Relaxed crystal structures

MgHg3O4 (R-3m), relaxed in r2SCAN+rVV10:
{"group": "R-3m", "cell": {"a": 3.264, "c": 38.4}, "sites": [["Mg", "3a", 0, 0, 0], ["Hg", "3b", 0, 0, 0.5], ["Hg", "6c", 0, 0, 0.2549], ["O", "6c", 0, 0, 0.3075], ["O", "6c", 0, 0, 0.4485]]}

MgHg3O4 (C2/m), relaxed in r2SCAN+rVV10:
{"group": "C2/m", "cell": {"a": 5.692, "b": 3.27, "c": 12.305, "beta": 93.48}, "sites": [["Mg", "2a", 0, 0, 0], ["Hg", "2d", 0.5, 0, 0.5], ["Hg", "4i", 0.5055, 0, 0.2321], ["O", "4i", 0.3428, 0, 0.0835], ["O", "4i", 0.7087, 0, 0.3714]]}

MgHg3O4 (C2/m), relaxed in r2SCAN+rVV10:
{"group": "C2/m", "cell": {"a": 12.799, "b": 3.188, "c": 6.159, "beta": 107.03}, "sites": [["Mg", "2a", 0, 0, 0], ["Hg", "2c", 0, 0, 0.5], ["Hg", "4i", 0.2672, 0, 0.7798], ["O", "4i", 0.1154, 0, 0.8101], ["O", "4i", 0.4216, 0, 0.7855]]}

MgHg3O4 (P-1), relaxed in r2SCAN+rVV10:
{"group": "P-1", "cell": {"a": 3.296, "b": 3.284, "c": 12.258, "alpha": 99.07, "beta": 91.81, "gamma": 119.76}, "sites": [["Mg", "1a", 0, 0, 0], ["Hg", "1h", 0.5, 0.5, 0.5], ["Hg", "2i", 0.6129, 0.7116, 0.2351], ["O", "2i", 0.3778, 0.7409, 0.0853], ["O", "2i", 0.9, 0.6236, 0.3714]]}

MgHg3O4 (C2), relaxed in r2SCAN+rVV10:
{"group": "C2", "cell": {"a": 5.717, "b": 3.289, "c": 12.067, "beta": 96.11}, "sites": [["Mg", "2a", 0, 0, 0], ["Hg", "2b", 0, 0.061, 0.5], ["Hg", "4c", 0.31, 0.2485, 0.2351], ["O", "4c", 0.3516, 0.0099, 0.0855], ["O", "4c", 0.2353, 0.5609, 0.3715]]}

MgHg3O4 (Pmc21), relaxed in r2SCAN+rVV10:
{"group": "Pmc2_1", "cell": {"a": 51.914, "b": 3.472, "c": 6.53}, "sites": [["Mg", "2a", 0, 0.2728, 0], ["O", "2a", 0, 0.2254, 0.3222], ["Mg", "4c", 0.0393, 0.2237, 0.3236], ["O", "4c", 0.0394, 0.278, 0.0016], ["Mg", "4c", 0.0788, 0.2911, 0.0001], ["O", "4c", 0.0786, 0.2147, 0.3223], ["Hg", "4c", 0.1253, 0.0074, 0.2629], ["O", "4c", 0.1223, 0.3523, 0.0099], ["Hg", "4c", 0.1783, 0.4993, 0.0374], ["O", "4c", 0.1787, 0.8475, 0.7882], ["Hg", "4c", 0.2321, 0.0013, 0.2688], ["O", "4c", 0.232, 0.35, 0.0177], ["Hg", "4c", 0.2856, 0.4987, 0.0377], ["O", "4c", 0.2856, 0.8498, 0.7887], ["Hg", "4c", 0.3392, 0.0013, 0.2689], ["O", "4c", 0.3392, 0.3498, 0.0179], ["Hg", "4c", 0.3928, 0.4987, 0.0378], ["O", "4c", 0.3928, 0.8498, 0.7889], ["Hg", "4c", 0.4464, 0.0013, 0.269], ["O", "4c", 0.4464, 0.3498, 0.018], ["Hg", "2b", 0.5, 0.4987, 0.0379], ["O", "2b", 0.5, 0.8498, 0.7889]]}

MgHg3O4 (P-1), relaxed in r2SCAN+rVV10:
{"group": "P-1", "cell": {"a": 3.494, "b": 6.163, "c": 55.311, "alpha": 87.18, "beta": 87.76, "gamma": 91.05}, "sites": [["Mg", "2i", 0.9804, 0.653, 0.0188], ["Mg", "2i", 0.4916, 0.1617, 0.0186], ["Mg", "2i", 0.9723, 0.2886, 0.0582], ["Mg", "2i", 0.4581, 0.8242, 0.0557], ["Mg", "2i", 0.9152, 0.6224, 0.0911], ["O", "2i", 0.9966, 0.3276, 0.0188], ["O", "2i", 0.4851, 0.8249, 0.0189], ["O", "2i", 0.9545, 0.641, 0.0567], ["O", "2i", 0.4692, 0.1408, 0.0555], ["O", "2i", 0.9196, 0.3135, 0.0998], ["O", "2i", 0.4179, 0.7673, 0.096], ["Hg", "2i", 0.2547, 0.3765, 0.128], ["Hg", "2i", 0.6333, 0.9286, 0.124], ["O", "2i", 0.5539, 0.5059, 0.1553], ["O", "2i", 0.9633, 1.0201, 0.1515], ["Hg", "2i", 0.1711, 0.6222, 0.18], ["Hg", "2i", 0.6338, 0.1179, 0.1801], ["O", "2i", 0.7998, 0.7232, 0.2065], ["O", "2i", 0.2745, 0.2162, 0.2071], ["Hg", "2i", 0.7678, 0.4797, 0.233], ["Hg", "2i", 0.2599, 0.9762, 0.2339], ["O", "2i", 0.7571, 0.2379, 0.2597], ["O", "2i", 0.2635, 0.7338, 0.2604], ["Hg", "2i", 0.0953, 0.3374, 0.2865], ["Hg", "2i", 0.601, 0.8362, 0.287], ["O", "2i", 0.4244, 0.4462, 0.3133], ["O", "2i", 0.93, 0.9479, 0.3136], ["Hg", "2i", 0.0689, 0.5571, 0.34], ["Hg", "2i", 0.5714, 0.0585, 0.3401], ["O", "2i", 0.7043, 0.6581, 0.3667], ["O", "2i", 0.2047, 0.1585, 0.3668], ["Hg", "2i", 0.6803, 0.4168, 0.3934], ["Hg", "2i", 0.1803, 0.9166, 0.3935], ["O", "2i", 0.6761, 0.1748, 0.42], ["O", "2i", 0.1761, 0.6745, 0.42], ["Hg", "2i", 0.0155, 0.2751, 0.4467], ["Hg", "2i", 0.5155, 0.7751, 0.4467], ["O", "2i", 0.348, 0.3845, 0.4733], ["O", "2i", 0.8481, 0.8846, 0.4733], ["Hg", "1g", 0, 0.5, 0.5], ["Hg", "1f", 0.5, 0, 0.5]]}

MgHg3O4 (C2), relaxed in r2SCAN+rVV10:
{"group": "C2", "cell": {"a": 11.519, "b": 6.653, "c": 9.793, "beta": 114.97}, "sites": [["Hg", "2a", 0, 0, 0], ["Mg", "2a", 0, 0.5016, 0], ["Mg", "4c", 0.25, 0.2517, -0.0008], ["O", "4c", 0.2269, 0.0089, 0.1251], ["O", "4c", 0.2073, 0.5127, 0.1205], ["O", "4c", 0.4514, 0.2352, 0.1274], ["O", "4c", 0.4505, 0.7748, 0.1158], ["Hg", "4c", 0.2406, 0.133, 0.3191], ["Hg", "4c", 0.2393, 0.6339, 0.3209], ["Hg", "4c", 0.4874, 0.3821, 0.3213], ["Hg", "4c", 0.4867, 0.8895, 0.3187], ["O", "4c", 0.247, 0.2949, 0.4969], ["O", "2b", 0, 0.0498, 0.5], ["O", "2b", 0, 0.5516, 0.5]]}

MgHg3O4 (C2), relaxed in r2SCAN+rVV10:
{"group": "C2", "cell": {"a": 5.713, "b": 3.303, "c": 24.881, "beta": 103.59}, "sites": [["Hg", "2a", 0, 0, 0], ["O", "4c", 0.0875, -0.0021, 0.0817], ["Mg", "4c", 0.4645, -0.0068, 0.1227], ["O", "4c", 0.8396, -0.0017, 0.1653], ["Hg", "4c", 0.8356, 0.2325, 0.2395], ["O", "4c", 0.8018, 0.5469, 0.307], ["Hg", "4c", 0.7513, 0.193, 0.3709], ["O", "4c", 0.7031, 0.8426, 0.4353], ["Hg", "2b", 0, 0.8425, 0.5]]}

MgHg3O4 (C2), relaxed in r2SCAN+rVV10:
{"group": "C2", "cell": {"a": 5.727, "b": 3.305, "c": 121.704, "beta": 90.55}, "sites": [["Hg", "2a", 0, 0, 0], ["O", "4c", 0.0046, 0, 0.0162], ["Mg", "4c", 0.3395, 0, 0.0244], ["O", "4c", 0.6745, 0, 0.0326], ["Hg", "4c", 0.6788, 0.0007, 0.0488], ["O", "4c", 0.6831, 0.0013, 0.0651], ["Mg", "4c", 0.0181, 0.0013, 0.0733], ["O", "4c", 0.3531, 0.0013, 0.0815], ["Hg", "4c", 0.3573, 0.0028, 0.0977], ["O", "4c", 0.3614, 0.0043, 0.1139], ["Mg", "4c", 0.6964, 0.0043, 0.1221], ["O", "4c", 0.0314, 0.0042, 0.1303], ["Hg", "4c", 0.0353, 0.0059, 0.1465], ["O", "4c", 0.0393, 0.0075, 0.1628], ["Mg", "4c", 0.3742, 0.0073, 0.171], ["O", "4c", 0.7091, 0.007, 0.1792], ["Hg", "4c", 0.7158, 0.0181, 0.1954], ["O", "4c", 0.7232, 0.0313, 0.2116], ["Mg", "4c", 0.0597, 0.0358, 0.2198], ["O", "4c", 0.393, 0.0305, 0.2282], ["Hg", "4c", 0.3191, 0.7932, 0.243], ["O", "4c", 0.2167, 0.4807, 0.2564], ["Hg", "4c", 0.4542, 0.4837, 0.2691], ["O", "4c", 0.689, 0.4878, 0.2818], ["Hg", "4c", 0.5763, 0.8341, 0.2947], ["O", "4c", 0.4629, 0.18, 0.3075], ["Hg", "4c", 0.3493, 0.834, 0.3203], ["O", "4c", 0.2366, 0.4873, 0.3332], ["Hg", "4c", 0.4701, 0.4867, 0.346], ["O", "4c", 0.7035, 0.4879, 0.3588], ["Hg", "4c", 0.5909, 0.8348, 0.3717], ["O", "4c", 0.4775, 0.181, 0.3845], ["Hg", "4c", 0.3641, 0.8353, 0.3973], ["O", "4c", 0.2514, 0.4888, 0.4102], ["Hg", "4c", 0.4849, 0.4882, 0.423], ["O", "4c", 0.7183, 0.4894, 0.4358], ["Hg", "4c", 0.6058, 0.8362, 0.4487], ["O", "4c", 0.4925, 0.1822, 0.4615], ["Hg", "4c", 0.3792, 0.8364, 0.4743], ["O", "4c", 0.2666, 0.4899, 0.4872], ["Hg", "2b", 0, 0.989, 0.5]]}

MgHg3O4 (C2), relaxed in r2SCAN+rVV10:
{"group": "C2", "cell": {"a": 5.709, "b": 3.278, "c": 23.979, "beta": 97.71}, "sites": [["O", "2a", 0, 0, 0], ["Mg", "4c", 0.365, 0.0102, 0.0496], ["O", "4c", 0.7207, 0.0053, 0.0921], ["Hg", "4c", 0.6862, 0.7702, 0.1679], ["O", "4c", 0.6182, 0.4584, 0.2368], ["Hg", "4c", 0.8891, 0.4613, 0.3021], ["O", "4c", 0.158, 0.4647, 0.3678], ["Hg", "4c", 0.079, 0.8095, 0.434], ["O", "2b", 0, 0.1554, 0.5]]}

MgHg3O4 (C2), relaxed in r2SCAN+rVV10:
{"group": "C2", "cell": {"a": 107.549, "b": 3.289, "c": 6.575, "beta": 92.43}, "sites": [["Mg", "4c", 0.2614, 0.013, 0.0974], ["Mg", "4c", 0.2841, 0.513, 0.2926], ["Mg", "4c", 0.3068, 0.0132, 0.4867], ["Mg", "4c", 0.3294, 0.513, 0.6827], ["Mg", "4c", 0.3522, 0, 0.8696], ["Hg", "4c", 0.2614, 0.013, 0.5976], ["Hg", "4c", 0.2841, 0.513, 0.7924], ["Hg", "4c", 0.3068, 0.0124, 0.9885], ["Hg", "4c", 0.3298, 0.5108, 0.1832], ["Hg", "4c", 0.3526, 0.0243, 0.3898], ["O", "4c", 0.2726, 0.013, 0.3666], ["O", "4c", 0.2953, 0.513, 0.5614], ["O", "4c", 0.318, 0.0123, 0.757], ["O", "4c", 0.341, 0.5055, 0.951], ["O", "4c", 0.363, -0.0216, 0.1457], ["O", "4c", 0.2502, 0.013, 0.8285], ["O", "4c", 0.2729, 0.513, 0.0232], ["O", "4c", 0.2956, 0.013, 0.2188], ["O", "4c", 0.3184, 0.5137, 0.4113], ["O", "4c", 0.3406, 0.017, 0.6087], ["O", "4c", 0.3632, 0.5104, 0.7573], ["Hg", "4c", 0.3779, 0.3458, 0.0986], ["Hg", "4c", 0.3777, 0.7681, 0.6261], ["O", "4c", 0.3925, 0.6793, 0.0025], ["O", "4c", 0.3907, 0.1084, 0.4919], ["Hg", "4c", 0.4055, 0.3228, 0.8721], ["Hg", "4c", 0.4049, 0.7857, 0.3727], ["O", "4c", 0.4187, -0.0284, 0.7442], ["O", "4c", 0.4188, 0.4555, 0.251], ["Hg", "4c", 0.4324, 0.3098, 0.6215], ["Hg", "4c", 0.4322, 0.8014, 0.1249], ["O", "4c", 0.4459, 0.6513, 0.498], ["O", "4c", 0.4457, 0.1436, -0.0006], ["Hg", "4c", 0.4594, 0.3071, 0.3735], ["Hg", "4c", 0.4593, 0.8042, 0.8745], ["O", "4c", 0.4729, -0.0365, 0.2489], ["O", "4c", 0.4729, 0.4641, 0.7498], ["Hg", "4c", 0.4865, 0.3057, 0.1245], ["Hg", "4c", 0.4864, 0.8055, 0.6249], ["O", "2a", 0, 0.1483, 0], ["O", "2b", 0, 0.6465, 0.5]]}

MgHg3O4 (P-1), relaxed in r2SCAN+rVV10:
{"group": "P-1", "cell": {"a": 3.287, "b": 6.246, "c": 34.21, "alpha": 86.96, "beta": 87.54, "gamma": 83.95}, "sites": [["Mg", "2i", 0.1219, 0.2686, 0.1899], ["Mg", "2i", 0.2238, 0.0542, 0.0381], ["Mg", "2i", 0.3285, 0.8373, 0.8858], ["Hg", "2i", 0.172, 0.6634, 0.1146], ["Hg", "2i", 0.1759, 0.8529, 0.2781], ["Hg", "2i", 0.215, 0.1928, 0.3652], ["Hg", "2i", 0.2322, 0.5701, 0.4553], ["Hg", "2i", 0.2697, 0.9302, 0.5448], ["Hg", "2i", 0.2761, 0.4456, 0.9618], ["Hg", "2i", 0.2913, 0.3102, 0.6339], ["Hg", "2i", 0.3387, 0.6455, 0.7243], ["Hg", "2i", 0.377, 0.2253, 0.808], ["O", "2i", 0.1042, 0.1405, 0.249], ["O", "2i", 0.1222, 0.8589, 0.4246], ["O", "2i", 0.1244, 0.3582, 0.1306], ["O", "2i", 0.1791, 0.6008, 0.6036], ["O", "2i", 0.228, 0.1411, 0.9783], ["O", "2i", 0.2193, 0.9677, 0.098], ["O", "2i", 0.2512, 0.5621, 0.3073], ["O", "2i", 0.3353, 0.9224, 0.8259], ["O", "2i", 0.3242, 0.7504, 0.9455], ["O", "2i", 0.3378, 0.2802, 0.4858], ["O", "2i", 0.3938, 0.0201, 0.6649], ["O", "2i", 0.4202, 0.5331, 0.7933]]}

MgHg3O4 (P-1), relaxed in r2SCAN+rVV10:
{"group": "P-1", "cell": {"a": 3.29, "b": 6.233, "c": 56.927, "alpha": 87.74, "beta": 87.93, "gamma": 83.81}, "sites": [["Mg", "2i", 0.2262, 0.0556, 0.0229], ["Mg", "2i", 0.6786, 0.1668, 0.0688], ["Mg", "2i", 0.131, 0.2781, 0.1147], ["Mg", "2i", 0.5832, 0.3897, 0.1604], ["Mg", "2i", 0.0382, 0.4988, 0.2059], ["Hg", "2i", 0.7262, 0.5556, 0.0229], ["Hg", "2i", 0.1786, 0.6667, 0.0688], ["Hg", "2i", 0.631, 0.7782, 0.1147], ["Hg", "2i", 0.0838, 0.8904, 0.1607], ["Hg", "2i", 0.5395, 0.0049, 0.2072], ["Hg", "2i", 0.0976, 0.0869, 0.259], ["Hg", "2i", 0.5833, 0.5885, 0.2575], ["Hg", "2i", 0.1398, 0.4342, 0.3114], ["Hg", "2i", 0.634, 0.9313, 0.3119], ["Hg", "2i", 0.1624, 0.8162, 0.3655], ["Hg", "2i", 0.6613, 0.3162, 0.3654], ["Hg", "2i", 0.6992, 0.687, 0.4193], ["Hg", "2i", 0.1999, 0.1872, 0.4193], ["Hg", "2i", 0.2327, 0.5631, 0.4731], ["Hg", "2i", 0.7325, 0.0631, 0.4731], ["O", "2i", 0.7744, 0.8591, 0.0129], ["O", "2i", 0.6781, 0.252, 0.033], ["O", "2i", 0.2268, 0.9703, 0.0588], ["O", "2i", 0.1305, 0.3631, 0.0788], ["O", "2i", 0.6791, 0.0817, 0.1047], ["O", "2i", 0.5829, 0.4745, 0.1246], ["O", "2i", 0.1311, 0.1936, 0.1506], ["O", "2i", 0.0362, 0.5861, 0.1704], ["O", "2i", 0.581, 0.3067, 0.1964], ["O", "2i", 0.4961, 0.6979, 0.2162], ["O", "2i", 0.025, 0.3726, 0.2414], ["O", "2i", 0.1742, 0.798, 0.2766], ["O", "2i", 0.7467, 0.6425, 0.3301], ["O", "2i", 0.5303, 0.2194, 0.2932], ["O", "2i", 0.2697, 0.5283, 0.3839], ["O", "2i", 0.0523, 0.1031, 0.347], ["O", "2i", 0.807, 0.3991, 0.4377], ["O", "2i", 0.5928, 0.975, 0.4009], ["O", "2i", 0.3396, 0.2752, 0.4915], ["O", "2i", 0.1252, 0.8509, 0.4547]]}
